Relaxed structures: P4/mmm Ba2Nb5O9(001) on I4/mmm K2MgH4(001)

1 cell of Ba2Nb5O9(001) on 1 of K2MgH4(001), with [010] along [010]; the film is strained by −4.4% and −4.4% in the plane and +3.1% along its normal. The learned potential PET-MAD placed the film on the substrate, for up to three pairs of terminations. DFT then relaxed up to 6 Å on each side of the interface, with the rest of the substrate held and the rest of the film rigid, and the same atoms of each slab alone.

The interface (Ba2H12K6Mg3Nb5O9), relaxed in r2SCAN+rVV10:
37
Lattice="3.9862 0 0 0 3.9862 0 0 0 43.2" pbc="T T F"
H 3.979 3.982 6.72
K 1.99 1.988 6.756
H 1.991 0.004 8.71
Mg 3.985 0 8.694
H 0.003 1.993 8.714
K 1.987 1.989 10.63
H 3.983 3.985 10.698
K 0 0 13.45
H 1.993 1.993 13.4
H 1.993 0 15.399
H 0 1.993 15.399
Mg 1.993 1.993 15.399
K 0 0 17.348
H 1.993 1.993 17.398
H 3.974 0.02 20.09
K 1.981 2.013 20.154
H 1.98 0.023 22.093
Mg 3.973 0.022 22.057
H 3.973 2.015 22.092
H 3.972 0.024 24.068
K 1.979 2.018 24.075
O 1.978 0.026 26.02
O 3.971 2.019 26.02
Nb 3.971 0.025 26.086
Nb 1.978 0.025 28.136
Nb 3.971 2.019 28.136
O 1.978 2.018 28.245
Nb 3.971 0.026 30.249
O 1.978 0.026 30.303
O 3.971 2.019 30.303
Ba 1.979 2.019 32.311
O 3.97 0.025 32.445
O 1.979 0.024 34.49
Nb 3.972 0.024 34.466
O 3.971 2.017 34.49
O 3.969 0.022 36.512
Ba 1.983 2.018 36.487

The strained slab of P4/mmm Ba2Nb5O9(001) alone (Ba2Nb5O9), relaxed in r2SCAN+rVV10:
16
Lattice="3.9862 0 0 0 3.9862 0 0 0 24" pbc="T T F"
O 1.975 0.031 6.749
O 3.968 2.023 6.749
Nb 3.968 0.03 6.801
Nb 1.975 0.03 8.84
Nb 3.968 2.022 8.84
O 1.975 2.023 8.998
O 1.975 0.03 11.026
Nb 3.968 0.03 10.976
O 3.968 2.023 11.026
Ba 1.975 2.023 13.038
O 3.966 0.029 13.171
O 1.976 0.028 15.216
Nb 3.968 0.028 15.192
O 3.968 2.021 15.216
O 3.965 0.026 17.239
Ba 1.98 2.022 17.213

The interface (Ba2H12K6Mg3Nb5O9), relaxed in r2SCAN+rVV10:
37
Lattice="3.9862 0 0 0 3.9862 0 0 0 44.8" pbc="T T F"
H 3.979 3.982 7.146
K 1.99 1.988 7.182
H 1.991 0.004 9.136
Mg 3.985 0 9.121
H 0.003 1.993 9.14
K 1.987 1.989 11.057
H 3.983 3.985 11.124
H 1.993 1.993 13.826
K 0 0 13.876
H 1.993 0 15.825
H 0 1.993 15.825
Mg 1.993 1.993 15.825
K 0 0 17.774
H 1.993 1.993 17.824
H 0.001 0.016 20.523
K 1.994 2.009 20.572
Mg 0.001 0.017 22.501
H 1.994 0.017 22.518
H 0.001 2.01 22.518
H 0.001 0.016 24.501
K 1.994 2.009 24.456
O 1.996 2.003 27.192
Ba 0.003 0.01 27.275
O 1.996 0.01 29.224
O 0.003 2.003 29.224
Nb 1.996 2.003 29.241
O 1.996 2.003 31.265
Ba 0.003 0.009 31.366
O 1.996 0.008 33.374
O 0.002 2.001 33.373
Nb 1.996 2.002 33.452
O 0.005 0.008 35.392
Nb 1.998 0.002 35.561
Nb 0.005 2 35.562
Nb 2 2.007 37.564
O 1.994 0.011 37.671
O 0.004 2.003 37.667

The strained slab of P4/mmm Ba2Nb5O9(001) alone (Ba2Nb5O9), relaxed in r2SCAN+rVV10:
16
Lattice="3.9862 0 0 0 3.9862 0 0 0 24" pbc="T T F"
Ba 0.006 0.018 6.76
O 1.999 2.01 6.816
O 1.999 0.017 8.79
O 0.006 2.01 8.79
Nb 1.999 2.01 8.799
O 1.999 2.01 10.832
Ba 0.006 0.017 10.93
O 1.998 0.016 12.945
O 0.005 2.009 12.945
Nb 1.999 2.009 13.023
O 0.008 0.015 14.964
Nb 2.001 0.009 15.133
Nb 0.007 2.008 15.133
Nb 2.002 2.015 17.135
O 1.997 0.019 17.242
O 0.007 2.01 17.238
